Relaxed structures from a DFT study of interstitial H in amorphous In-Ga oxide (In:Ga = 1:5)

They can include metastable forms and reference structures, such as a clean host or a free molecule. Learned potentials proposed many of the starting structures, and made any amorphous part.

A periodic cell (Ga60HIn12O108, charge -1), relaxed in r2SCAN:
181
Lattice="12.9771 0 0 0 12.9771 0 0 0 12.9771" pbc="T T T"
O 8.752 0.078 0.035
O 6.591 3.241 0.038
Ga 11.43 7.196 0.131
Ga 2.653 8.184 0.068
Ga 8.293 9.284 0.137
O 12.309 10.02 0.084
Ga 7.994 1.924 0.166
O 11.98 2.382 0.247
O 11.255 5.275 0.152
Ga 12.869 4.065 0.303
O 4.284 4.272 0.283
In 10.773 11.435 0.398
O 1.602 3.111 0.567
Ga 5.031 5.922 0.688
O 2.174 12.782 0.693
O 8.402 5.633 0.771
O 3.308 6.626 0.81
O 5.046 12.198 0.848
Ga 2.511 4.835 0.91
O 9.486 2.707 1.04
O 10.031 8.014 0.99
O 4.055 1.633 1.194
Ga 9.84 4.517 1.155
In 7.327 12.008 1.153
O 7.514 8.121 1.426
O 1.988 9.312 1.445
Ga 5.582 2.626 1.474
O 12.71 7.678 1.457
O 8.999 10.526 1.476
O 4.776 9.447 1.628
O 6.982 1.224 1.705
Ga 11.004 1.669 1.658
Ga 0.058 9.567 1.808
Ga 2.49 2.308 1.93
O 10.861 12.839 1.988
Ga 8.964 6.925 2.068
O 12.923 4.66 2.15
Ga 5.973 8.256 2.348
O 5.6 6.387 2.354
O 0.339 11.438 2.366
Ga 1.817 12.431 2.438
O 3.026 3.989 2.583
Ga 0.131 6.421 2.687
Ga 3.281 9.729 2.668
Ga 4.88 12.421 2.697
O 6.165 3.568 2.923
O 9.835 5.317 2.859
O 11.366 10.087 2.928
Ga 9.587 9.631 3.02
O 6.473 11.494 2.977
O 3.287 11.525 3.143
O 1.928 6.34 3.187
O 1.805 1.156 3.257
O 11.635 2.207 3.286
Ga 11.772 11.907 3.413
O 9.132 7.931 3.649
Ga 5.854 5.157 3.749
O 5.034 0.893 3.788
In 7.085 1.85 3.865
O 0.802 8.798 3.945
O 8.957 2.627 4.008
In 12.384 3.991 4.081
O 6.323 8.554 4.104
O 3.624 8.66 4.131
Ga 2.627 4.875 4.195
O 12.325 6.115 4.346
Ga 2.121 7.645 4.483
O 8.862 10.554 4.469
O 7.38 5.832 4.588
Ga 10.416 1.741 4.727
Ga 7.228 11.409 4.653
O 10.842 12.899 4.731
O 1.354 3.636 4.813
In 9.158 4.645 4.83
O 4.371 5.152 4.804
Ga 7.734 7.642 4.881
O 7.679 0.183 5.015
Ga 1.574 1.8 5.046
O 12.896 11.522 4.996
Ga 0.005 9.739 5.274
Ga 4.997 9.089 5.41
O 10.95 3.5 5.536
Ga 4.79 1.269 5.574
O 6.04 2.605 5.646
O 5.868 10.728 5.655
O 2.29 6.368 5.789
Ga 11.732 6.918 5.876
O 11.475 8.771 5.875
O 0.097 1.268 5.991
O 3.032 1.55 6.1
O 10.113 6.144 6.297
Ga 11.906 12.525 6.268
O 8.152 8.469 6.428
In 9.475 10.008 6.411
O 3.677 9.98 6.545
O 5.452 7.694 6.572
Ga 8.345 0.419 6.73
O 9.983 1.303 6.662
O 8.498 3.816 6.662
In 4.319 5.975 6.771
O 4.883 0.063 6.937
O 0.891 9.692 6.932
O 11.03 11.061 7.146
O 8.28 11.638 7.215
Ga 6.868 3.129 7.272
Ga 10.172 3.068 7.282
O 12.783 6.605 7.345
Ga 4.801 11.267 7.268
O 5.588 4.577 7.733
Ga 1.518 6.103 7.656
Ga 2.505 9.302 7.723
O 7.221 1.304 7.816
Ga 0.143 1.628 7.843
O 2.89 4.818 7.888
Ga 3.383 0.878 7.987
O 11.973 3.032 8.15
Ga 9.842 6.437 8.103
In 6.855 8.346 8.14
In 12.143 9.591 8.103
O 12.448 12.889 8.058
O 2.628 7.511 8.158
O 8.108 6.607 8.473
O 5.881 10.344 8.454
O 1.801 1.796 8.59
O 4.577 2.095 8.75
O 10.736 8.047 8.728
O 3.303 12.109 8.655
H 9.667 3.462 8.779
Ga 7.482 11.159 8.811
Ga 4.016 3.85 9.042
O 8.442 9.615 9.026
O 7.312 3.305 9.23
In 6.76 5.357 9.408
O 11.024 5.556 9.36
O 5.739 7.268 9.54
O 2.868 9.573 9.526
O 0.298 8.628 9.57
O 0.879 6.117 9.689
Ga 12.177 7.026 9.686
In 6.402 1.378 9.798
Ga 11.761 3.907 9.781
Ga 11.896 12.455 9.777
Ga 2.05 7.877 10.035
O 11.692 10.607 10.043
O 7.376 12.415 10.123
Ga 2.889 11.265 10.244
O 12.838 1.094 10.36
Ga 1.531 2.19 10.444
Ga 8.798 3.327 10.405
O 5.15 4.483 10.434
O 10.359 0.273 10.48
In 9.857 9.093 10.464
O 2.803 3.601 10.557
O 10.577 3.057 10.934
O 0.276 3.681 10.857
O 8.281 5.06 10.938
O 3.149 6.582 10.885
Ga 1.763 5.097 10.969
O 1.161 11.28 11.048
Ga 4.812 7.371 11.066
Ga 8.84 12.533 11.226
O 8.089 1.816 11.257
Ga 0.055 9.693 11.31
O 2.307 0.835 11.436
O 11.516 7.831 11.362
O 5.065 1.495 11.533
Ga 11.476 1.513 11.592
O 4.04 11.607 11.643
O 8.433 8.066 11.685
Ga 5.079 3.335 11.824
O 1.383 8.421 11.782
O 9.447 10.724 11.801
Ga 7.908 6.359 12.148
O 4.216 8.818 12.11
Ga 0.98 12.728 12.228
O 6.019 6.557 12.282
O 12.12 12.825 12.46
Ga 3.873 0.354 12.579
O 1.141 5.436 12.706
Ga 4.98 10.427 12.814
O 6.824 10.441 12.769

A periodic cell (Ga60HIn12O108, charge -1), relaxed in HSE06:
181
Lattice="12.9771 0 0 0 12.9771 0 0 0 12.9771" pbc="T T T"
O 8.719 0.076 0.025
O 6.574 3.227 0.063
Ga 2.65 8.19 0.07
O 12.304 10.034 0.069
Ga 7.986 1.919 0.173
O 11.951 2.416 0.231
O 4.258 4.291 0.242
O 11.239 5.276 0.196
Ga 11.411 7.191 0.161
Ga 8.275 9.275 0.169
Ga 12.851 4.079 0.354
In 10.779 11.447 0.388
O 1.574 3.104 0.58
Ga 4.994 5.927 0.686
O 2.166 12.81 0.678
O 8.394 5.64 0.775
O 3.272 6.622 0.813
Ga 2.498 4.817 0.876
O 5.05 12.198 0.852
O 9.478 2.703 1.037
O 10.023 8.011 1.028
O 4.058 1.647 1.17
Ga 9.813 4.513 1.169
In 7.326 12.002 1.155
Ga 5.596 2.59 1.498
O 12.702 7.685 1.473
O 7.504 8.119 1.456
O 1.98 9.303 1.462
O 9.001 10.525 1.469
Ga 11.003 1.666 1.645
O 4.768 9.438 1.639
O 6.99 1.212 1.72
Ga 0.049 9.579 1.782
Ga 2.496 2.305 1.914
O 10.861 12.838 1.981
Ga 8.95 6.919 2.086
O 12.941 4.688 2.17
O 5.578 6.381 2.347
Ga 5.957 8.247 2.365
O 0.345 11.435 2.37
Ga 1.819 12.432 2.413
O 3.027 3.99 2.554
Ga 0.142 6.449 2.719
Ga 3.275 9.724 2.677
Ga 4.885 12.403 2.697
O 6.16 3.551 2.935
O 9.8 5.311 2.866
O 11.365 10.089 2.906
Ga 9.592 9.621 3.005
O 6.479 11.487 2.973
O 3.283 11.524 3.121
O 1.821 1.153 3.239
O 1.933 6.343 3.222
O 11.626 2.227 3.265
Ga 11.772 11.897 3.406
Ga 5.861 5.153 3.733
O 9.123 7.936 3.658
O 5.039 0.879 3.775
In 7.091 1.839 3.879
O 8.952 2.618 3.996
O 0.803 8.763 4.003
In 12.394 3.99 4.08
O 6.31 8.53 4.12
O 3.624 8.675 4.147
Ga 2.64 4.86 4.167
O 12.306 6.102 4.346
Ga 2.143 7.64 4.516
O 8.863 10.548 4.458
O 7.38 5.835 4.575
Ga 7.225 11.397 4.649
Ga 10.415 1.745 4.712
O 10.861 12.911 4.72
O 1.365 3.63 4.786
In 9.149 4.637 4.82
O 4.378 5.131 4.788
Ga 7.734 7.642 4.891
O 7.668 0.167 5.023
Ga 1.593 1.796 5.023
O 12.877 11.494 4.991
Ga 0.004 9.722 5.308
Ga 4.997 9.076 5.433
O 10.946 3.499 5.51
Ga 4.788 1.257 5.558
O 6.04 2.582 5.639
O 5.869 10.716 5.654
O 2.338 6.376 5.816
Ga 11.733 6.903 5.883
O 11.473 8.755 5.89
O 0.125 1.249 5.96
O 3.042 1.557 6.085
O 10.118 6.132 6.313
Ga 11.908 12.509 6.253
O 8.15 8.484 6.433
In 9.482 10.011 6.387
O 9.96 1.312 6.641
O 8.485 3.799 6.62
O 5.448 7.68 6.593
O 3.68 9.971 6.569
Ga 8.338 0.411 6.734
In 4.346 5.941 6.747
O 4.863 0.047 6.914
O 0.875 9.72 6.971
O 11.037 11.042 7.133
O 8.306 11.632 7.232
Ga 6.873 3.118 7.256
Ga 10.167 3.075 7.254
O 12.805 6.586 7.322
Ga 4.808 11.26 7.271
O 5.609 4.563 7.727
Ga 1.54 6.126 7.654
Ga 2.493 9.325 7.747
O 7.206 1.298 7.811
Ga 0.157 1.629 7.795
O 2.921 4.849 7.909
Ga 3.401 0.873 7.979
O 12.409 12.919 8.034
O 11.986 3.019 8.101
Ga 9.856 6.437 8.113
In 12.127 9.586 8.127
O 2.599 7.545 8.188
In 6.866 8.337 8.153
O 5.899 10.342 8.445
O 8.118 6.6 8.468
O 1.803 1.77 8.567
O 4.587 2.091 8.745
H 9.71 3.569 8.725
O 3.324 12.113 8.665
O 10.735 8.05 8.758
Ga 7.493 11.152 8.817
Ga 4.032 3.845 9.044
O 8.423 9.602 9.074
O 7.368 3.307 9.21
In 6.774 5.348 9.395
O 11.043 5.566 9.359
O 2.846 9.59 9.547
O 5.772 7.262 9.565
O 0.271 8.642 9.609
Ga 11.766 3.9 9.717
O 0.872 6.148 9.705
Ga 12.165 7.036 9.745
Ga 11.876 12.475 9.749
In 6.425 1.397 9.798
Ga 2.033 7.881 10.049
O 11.709 10.639 10.038
O 7.399 12.43 10.11
Ga 2.9 11.28 10.252
O 12.853 1.056 10.377
Ga 1.543 2.191 10.406
Ga 8.8 3.35 10.431
O 5.186 4.448 10.422
O 10.36 0.278 10.498
O 2.812 3.606 10.539
In 9.844 9.081 10.492
O 0.295 3.661 10.755
O 10.585 3.05 10.872
Ga 1.746 5.081 10.942
O 8.268 5.075 10.947
O 3.144 6.594 10.894
Ga 4.806 7.374 11.065
O 1.182 11.304 11.066
Ga 8.847 12.516 11.228
O 8.081 1.849 11.27
Ga 0.082 9.74 11.306
O 2.318 0.858 11.428
O 11.468 7.804 11.391
O 5.077 1.496 11.52
Ga 11.485 1.524 11.579
O 8.432 8.069 11.723
O 4.048 11.612 11.651
Ga 5.084 3.329 11.834
O 1.378 8.441 11.794
O 9.466 10.736 11.797
O 4.217 8.82 12.123
Ga 7.882 6.364 12.161
Ga 0.973 12.773 12.207
O 5.999 6.563 12.296
O 12.122 12.862 12.501
Ga 3.878 0.361 12.566
O 1.12 5.4 12.677
Ga 4.98 10.428 12.821
O 6.822 10.437 12.785

A periodic cell (Ga60HIn12O108, charge -1), relaxed in r2SCAN:
181
Lattice="12.9771 0 0 0 12.9771 0 0 0 12.9771" pbc="T T T"
Ga 7.927 1.994 0.061
O 6.471 3.216 0.078
Ga 11.448 7.274 0.115
Ga 2.632 8.205 0.138
Ga 8.354 9.338 0.137
O 4.159 4.341 0.164
O 11.252 5.335 0.154
O 12.408 10.053 0.179
O 11.973 2.417 0.298
Ga 12.835 4.114 0.406
In 10.847 11.393 0.43
O 1.548 3.142 0.665
O 8.382 5.664 0.749
Ga 4.97 5.908 0.681
O 2.222 12.683 0.729
O 9.45 2.755 0.939
Ga 2.46 4.871 0.939
O 3.27 6.654 0.887
O 9.989 8.065 0.912
O 5.048 12.185 0.928
Ga 9.824 4.563 1.127
O 4.01 1.674 1.187
In 7.361 12.062 1.2
O 7.491 8.147 1.389
Ga 5.589 2.526 1.545
O 12.644 7.695 1.544
O 1.972 9.316 1.506
O 9.014 10.59 1.52
O 7.01 1.226 1.745
Ga 10.939 1.716 1.687
O 4.778 9.484 1.694
Ga 0.058 9.574 1.917
Ga 2.49 2.351 1.995
Ga 8.95 6.994 2.032
O 10.819 12.871 1.969
O 12.85 4.7 2.224
O 5.599 6.377 2.32
Ga 5.971 8.25 2.336
O 0.339 11.484 2.427
Ga 1.849 12.426 2.488
O 3.055 4.039 2.602
Ga 3.262 9.697 2.726
O 9.829 5.385 2.818
Ga 0.007 6.454 2.809
Ga 4.918 12.29 2.78
O 6.147 3.551 2.949
O 11.342 10.146 2.941
Ga 9.559 9.727 3.117
O 6.577 11.516 3.066
O 1.833 6.33 3.237
O 3.286 11.483 3.229
O 1.819 1.155 3.287
O 11.64 2.221 3.298
Ga 11.76 11.958 3.434
O 9.095 7.988 3.623
Ga 5.845 5.166 3.72
O 5.006 0.829 3.771
In 7.089 1.847 3.893
O 8.982 2.603 3.862
O 0.753 8.812 3.977
O 6.281 8.532 4.096
In 12.414 3.972 4.157
Ga 2.626 4.891 4.227
O 3.578 8.607 4.168
O 7.385 5.844 4.529
O 12.244 6.092 4.481
Ga 2.051 7.632 4.529
O 8.907 10.61 4.608
Ga 10.378 1.767 4.734
In 9.177 4.675 4.743
O 10.817 12.949 4.739
O 1.396 3.591 4.845
O 4.391 5.165 4.819
Ga 7.279 11.451 4.793
Ga 7.712 7.646 4.863
O 12.843 11.52 5.042
Ga 1.548 1.746 5.085
O 7.564 0.266 5.201
Ga 12.879 9.723 5.317
Ga 4.972 9.076 5.403
O 10.904 3.496 5.532
Ga 4.751 1.081 5.564
O 5.856 2.538 5.576
O 5.856 10.711 5.671
O 2.273 6.296 5.791
O 11.358 8.74 5.755
O 0.044 1.302 6.028
Ga 11.591 6.916 6.028
O 2.984 1.295 6.111
Ga 11.858 12.565 6.284
O 8.379 3.643 6.363
O 8.094 8.509 6.385
O 10.08 5.994 6.504
O 3.659 9.967 6.547
O 5.412 7.685 6.559
In 9.524 9.912 6.572
O 9.929 1.338 6.726
In 4.328 5.969 6.782
Ga 8.266 0.538 6.912
O 0.892 9.66 6.933
O 4.982 0.009 7.021
Ga 6.751 3.194 7.017
O 11.018 11.107 7.15
Ga 10.066 3.137 7.268
Ga 4.808 11.203 7.298
O 8.233 11.735 7.296
O 12.861 6.633 7.36
Ga 1.6 6.053 7.674
Ga 2.515 9.252 7.739
O 5.572 4.442 7.764
Ga 0.075 1.648 7.897
O 2.959 4.734 7.885
O 7.704 6.313 7.947
Ga 3.31 0.749 7.989
O 7.311 1.701 8.048
O 2.743 7.457 8.105
In 6.847 8.282 8.085
O 12.436 12.89 8.093
O 11.837 3.009 8.177
Ga 9.524 5.997 8.341
In 12.283 9.898 8.265
O 5.87 10.276 8.492
O 1.782 1.794 8.588
O 10.956 8.316 8.571
O 9.266 4.026 8.727
O 3.255 12.001 8.664
O 4.506 1.912 8.78
Ga 7.458 11.112 8.839
O 8.462 9.579 8.943
Ga 4.053 3.683 8.997
Ga 12.305 7.091 9.215
In 6.67 5.396 9.428
O 11.232 5.616 9.417
O 2.99 9.475 9.545
O 1.024 6.114 9.625
O 5.769 7.294 9.61
O 0.432 8.645 9.553
H 9.286 6.975 9.653
Ga 11.877 3.964 9.777
Ga 11.885 12.542 9.848
In 6.307 1.347 9.897
Ga 2.099 7.818 10.063
O 11.804 10.73 10.146
O 7.405 12.423 10.116
O 5.545 3.865 10.25
Ga 2.933 11.156 10.296
O 12.822 1.153 10.357
In 9.827 8.786 10.352
Ga 1.593 2.151 10.455
Ga 8.995 3.512 10.485
O 10.328 0.318 10.567
O 2.988 3.569 10.633
O 0.454 3.67 10.723
O 8.126 5.092 10.939
O 3.247 6.524 10.882
O 10.711 3.129 10.982
Ga 1.828 5.071 10.965
O 7.965 2.129 11.082
Ga 4.814 7.478 11.111
O 1.26 11.152 11.154
Ga 8.879 12.36 11.228
O 11.593 8.04 11.411
Ga 0.016 9.57 11.371
O 2.283 0.805 11.494
O 5.045 1.391 11.623
Ga 11.513 1.536 11.655
O 8.301 8.116 11.685
O 4.098 11.588 11.663
O 1.411 8.334 11.812
O 9.495 10.649 11.824
Ga 4.924 3.244 11.859
Ga 7.831 6.421 12.171
O 4.215 8.845 12.198
O 5.952 6.499 12.255
Ga 1.015 12.612 12.276
O 12.164 12.825 12.469
Ga 3.852 0.293 12.652
O 1.12 5.415 12.681
O 6.856 10.495 12.81
O 8.582 0.187 12.869
Ga 5.017 10.45 12.881

A periodic cell (Ga60HIn12O108, charge -1), relaxed in HSE06:
181
Lattice="12.9771 0 0 0 12.9771 0 0 0 12.9771" pbc="T T T"
Ga 7.932 1.992 0.063
O 6.476 3.197 0.095
O 4.164 4.343 0.143
Ga 11.432 7.289 0.144
Ga 2.623 8.207 0.134
O 11.243 5.349 0.183
Ga 8.354 9.341 0.152
O 12.411 10.08 0.187
O 11.955 2.441 0.29
Ga 12.827 4.126 0.419
In 10.85 11.406 0.42
O 1.535 3.136 0.674
Ga 4.947 5.916 0.679
O 2.213 12.708 0.725
O 8.382 5.67 0.751
O 9.447 2.755 0.945
Ga 2.461 4.848 0.904
O 3.246 6.642 0.873
O 5.048 12.188 0.922
O 9.985 8.073 0.959
Ga 9.813 4.565 1.137
O 4.016 1.678 1.181
In 7.357 12.055 1.197
O 7.491 8.153 1.411
O 1.97 9.303 1.521
O 9.012 10.597 1.521
Ga 5.599 2.503 1.56
O 12.643 7.707 1.559
Ga 10.945 1.715 1.678
O 4.774 9.476 1.696
O 7.013 1.213 1.763
Ga 0.056 9.586 1.909
Ga 2.495 2.349 1.986
Ga 8.938 6.989 2.046
O 10.831 12.871 1.962
O 12.86 4.717 2.227
O 5.588 6.377 2.313
Ga 5.967 8.25 2.346
O 0.349 11.48 2.443
Ga 1.85 12.432 2.478
O 3.054 4.04 2.58
Ga 3.264 9.699 2.728
O 9.797 5.376 2.828
Ga 0.026 6.467 2.818
Ga 4.916 12.296 2.769
O 11.343 10.147 2.937
O 6.149 3.536 2.956
Ga 9.564 9.714 3.097
O 6.568 11.516 3.055
O 3.287 11.488 3.207
O 1.83 1.159 3.281
O 11.623 2.242 3.288
O 1.843 6.335 3.258
Ga 11.761 11.95 3.432
O 9.086 7.99 3.632
Ga 5.858 5.161 3.702
O 5.01 0.822 3.772
In 7.093 1.829 3.899
O 8.968 2.598 3.886
O 0.762 8.792 4.021
In 12.413 3.976 4.147
O 6.269 8.51 4.109
Ga 2.635 4.885 4.206
O 3.58 8.626 4.178
O 7.384 5.844 4.529
O 12.239 6.084 4.47
Ga 2.073 7.63 4.545
O 8.899 10.605 4.585
Ga 10.38 1.771 4.733
In 9.168 4.664 4.745
O 10.838 12.959 4.733
O 1.396 3.595 4.82
O 4.402 5.14 4.798
Ga 7.269 11.438 4.775
Ga 7.711 7.647 4.872
O 12.836 11.506 5.038
Ga 1.562 1.755 5.076
O 7.559 0.244 5.203
Ga 12.886 9.717 5.341
Ga 4.97 9.067 5.419
O 10.906 3.498 5.52
Ga 4.752 1.085 5.559
O 5.88 2.519 5.58
O 5.857 10.701 5.667
O 2.32 6.3 5.8
O 11.362 8.729 5.755
O 0.069 1.293 6.017
Ga 11.593 6.906 6.014
O 2.996 1.323 6.107
Ga 11.866 12.55 6.274
O 8.386 3.66 6.376
O 8.091 8.525 6.389
O 10.086 5.991 6.5
In 9.534 9.915 6.519
O 5.405 7.674 6.578
O 3.662 9.967 6.562
O 9.911 1.345 6.707
In 4.37 5.93 6.748
Ga 8.27 0.518 6.908
O 4.964 0.003 7.008
Ga 6.767 3.176 7.021
O 0.875 9.695 6.968
O 11.028 11.082 7.13
Ga 10.067 3.135 7.259
O 12.886 6.626 7.326
Ga 4.817 11.202 7.294
O 8.263 11.721 7.314
Ga 1.637 6.069 7.663
O 5.608 4.436 7.763
Ga 2.503 9.282 7.753
Ga 0.077 1.648 7.874
O 3.004 4.76 7.884
Ga 3.321 0.755 7.987
O 7.312 1.68 8.046
O 7.722 6.335 7.974
O 2.716 7.495 8.125
In 6.85 8.286 8.094
O 12.391 12.914 8.077
O 11.835 3 8.161
Ga 9.536 5.986 8.334
In 12.256 9.884 8.284
O 5.886 10.283 8.479
O 1.777 1.778 8.577
O 10.952 8.292 8.572
O 9.278 4.023 8.727
O 3.26 12.017 8.675
O 4.521 1.917 8.78
Ga 7.477 11.096 8.847
Ga 4.061 3.686 9.005
O 8.442 9.552 8.995
Ga 12.324 7.068 9.154
In 6.67 5.412 9.426
O 11.244 5.611 9.39
O 1.029 6.102 9.596
O 5.784 7.303 9.628
O 0.402 8.625 9.566
O 2.959 9.5 9.555
H 9.297 6.93 9.695
Ga 11.869 3.953 9.758
Ga 11.871 12.555 9.833
In 6.316 1.327 9.894
Ga 2.084 7.831 10.06
O 11.823 10.751 10.138
O 7.416 12.419 10.113
O 5.525 3.909 10.258
Ga 2.921 11.176 10.303
O 12.823 1.139 10.358
Ga 1.593 2.152 10.437
In 9.814 8.717 10.353
Ga 8.99 3.517 10.482
O 10.329 0.317 10.586
O 2.966 3.574 10.601
O 0.445 3.66 10.69
Ga 1.812 5.064 10.937
O 8.109 5.09 10.939
O 3.229 6.543 10.879
O 10.706 3.126 10.967
O 7.948 2.146 11.079
Ga 4.801 7.477 11.111
O 1.257 11.161 11.169
Ga 8.88 12.355 11.237
Ga 0.001 9.573 11.379
O 2.281 0.816 11.489
O 11.563 8.082 11.46
O 5.047 1.398 11.607
Ga 11.523 1.544 11.65
O 8.316 8.105 11.722
O 4.092 11.592 11.669
O 1.402 8.346 11.814
O 9.498 10.668 11.847
Ga 4.963 3.246 11.864
Ga 7.814 6.415 12.177
O 4.21 8.845 12.205
O 5.939 6.513 12.268
Ga 1.009 12.628 12.27
O 12.167 12.853 12.492
Ga 3.849 0.299 12.642
O 1.116 5.389 12.658
O 6.851 10.49 12.823
O 8.548 0.191 12.865
Ga 5.014 10.45 12.88

A periodic cell (Ga60HIn12O108, charge -1), relaxed in r2SCAN:
181
Lattice="12.9771 0 0 0 12.9771 0 0 0 12.9771" pbc="T T T"
Ga 7.884 2.019 0.077
O 6.431 3.218 0.085
O 11.23 5.299 0.116
Ga 11.412 7.231 0.075
Ga 2.606 8.187 0.094
Ga 8.305 9.345 0.103
O 4.149 4.361 0.182
O 12.407 10.057 0.151
O 11.967 2.417 0.317
Ga 12.837 4.132 0.435
In 10.846 11.371 0.509
Ga 4.968 5.946 0.636
O 1.536 3.141 0.699
O 8.362 5.687 0.726
O 2.195 12.646 0.719
O 9.424 2.764 0.927
O 3.256 6.662 0.891
O 9.979 8.057 0.893
O 5.025 12.19 0.93
Ga 2.447 4.879 0.971
Ga 9.794 4.57 1.087
O 3.978 1.681 1.204
In 7.292 12.069 1.195
O 7.463 8.141 1.33
O 12.694 7.636 1.36
O 1.996 9.348 1.433
O 8.929 10.596 1.497
Ga 5.553 2.544 1.566
Ga 10.901 1.726 1.689
O 4.779 9.482 1.69
O 6.968 1.238 1.765
Ga 0.071 9.509 1.878
Ga 2.473 2.369 2.044
Ga 8.935 7.003 2.017
O 10.787 12.887 1.98
O 12.933 4.812 2.205
O 5.613 6.38 2.287
Ga 5.97 8.25 2.335
O 0.303 11.478 2.409
Ga 1.821 12.408 2.481
O 3.035 4.066 2.639
Ga 3.25 9.653 2.715
O 9.81 5.381 2.786
Ga 0.09 6.615 2.827
O 11.232 10.188 2.85
Ga 4.865 12.3 2.784
O 6.163 3.566 2.954
Ga 9.47 9.758 3.097
O 6.521 11.512 3.07
O 3.254 11.457 3.215
O 1.813 1.131 3.304
O 11.664 2.219 3.274
O 1.871 6.423 3.372
Ga 11.755 11.922 3.431
O 9.035 8.017 3.596
O 0.452 8.666 3.625
Ga 5.853 5.19 3.714
O 4.983 0.832 3.784
O 9.008 2.549 3.84
In 7.084 1.852 3.89
In 12.445 3.994 4.073
O 6.252 8.545 4.1
O 3.519 8.635 4.209
Ga 2.631 4.93 4.285
O 12.238 6.078 4.436
O 7.4 5.86 4.534
O 8.86 10.642 4.606
Ga 10.427 1.746 4.726
In 9.178 4.632 4.68
Ga 1.959 7.712 4.737
O 1.387 3.558 4.835
O 4.433 5.171 4.838
Ga 7.211 11.461 4.789
O 10.873 12.92 4.755
Ga 7.685 7.673 4.882
O 12.804 11.327 5.048
Ga 1.546 1.728 5.107
O 7.533 0.267 5.203
Ga 12.739 9.503 5.159
Ga 4.934 9.089 5.434
O 10.946 3.475 5.491
Ga 4.761 1.079 5.582
O 5.862 2.542 5.589
O 5.872 10.689 5.743
O 2.306 6.146 5.853
O 11.268 8.596 5.865
Ga 11.624 6.779 6.006
O 0.086 1.169 6.076
O 2.995 1.3 6.133
O 1.196 8.73 6.089
O 8.396 3.645 6.328
Ga 11.879 12.45 6.291
O 8.146 8.495 6.419
O 10.084 5.882 6.463
O 5.487 7.681 6.563
O 3.672 9.964 6.628
In 9.492 10.027 6.562
O 9.929 1.34 6.691
In 4.35 5.986 6.803
Ga 8.257 0.581 6.891
O 5.006 0.005 7.035
Ga 6.772 3.213 7.012
Ga 10.09 3.13 7.217
O 11.164 10.93 7.195
O 8.303 11.788 7.322
O 12.775 6.417 7.423
Ga 4.781 11.204 7.397
Ga 2.321 9.27 7.622
Ga 1.598 6.014 7.66
O 5.751 4.569 7.766
H 10.86 8.36 7.817
Ga 0.054 1.597 7.932
Ga 3.338 0.769 8.001
O 3.04 4.752 7.968
O 7.324 1.725 8.052
O 2.659 7.471 8.105
In 6.881 8.352 8.121
O 11.852 3.014 8.163
O 12.318 12.877 8.155
Ga 9.702 5.896 8.293
In 0.033 10.42 8.26
O 8.076 6.627 8.53
O 5.935 10.299 8.543
O 1.773 1.748 8.611
O 10.664 7.889 8.647
O 4.537 1.968 8.746
O 9.273 3.99 8.696
O 3.371 12.038 8.731
O 8.569 9.674 8.947
Ga 7.503 11.174 8.853
Ga 4.061 3.708 9.071
Ga 12.323 7.001 9.269
In 6.709 5.438 9.477
O 5.684 7.282 9.509
O 0.305 8.578 9.499
O 3 9.436 9.533
O 11.14 5.593 9.555
O 1.009 6.057 9.633
Ga 11.874 3.921 9.789
In 6.293 1.378 9.897
Ga 11.801 12.513 9.944
Ga 2.081 7.817 9.995
O 11.723 10.65 10.095
O 7.38 12.466 10.134
O 5.545 3.903 10.277
Ga 2.931 11.098 10.285
O 12.787 1.147 10.356
In 9.951 9.127 10.412
Ga 1.575 2.128 10.471
Ga 8.997 3.511 10.478
O 10.277 0.358 10.595
O 2.993 3.535 10.689
O 0.457 3.652 10.716
O 8.205 5.122 10.946
O 3.222 6.517 10.872
O 10.702 3.113 10.987
Ga 1.841 5.061 10.983
Ga 4.781 7.489 11.045
O 7.942 2.154 11.086
O 1.194 11.15 11.059
Ga 8.828 12.437 11.27
O 11.539 8.036 11.371
Ga 12.967 9.528 11.353
O 2.253 0.785 11.505
O 5.01 1.391 11.616
O 8.393 8.15 11.598
Ga 11.512 1.546 11.682
O 4.035 11.561 11.693
O 1.395 8.326 11.751
Ga 4.875 3.243 11.873
O 9.479 10.734 11.858
Ga 7.859 6.479 12.146
O 5.962 6.52 12.188
O 4.21 8.819 12.188
Ga 0.997 12.566 12.265
O 12.132 12.783 12.422
Ga 3.82 0.285 12.656
O 1.127 5.401 12.675
O 6.819 10.501 12.765
O 8.517 0.223 12.903
Ga 4.979 10.43 12.883
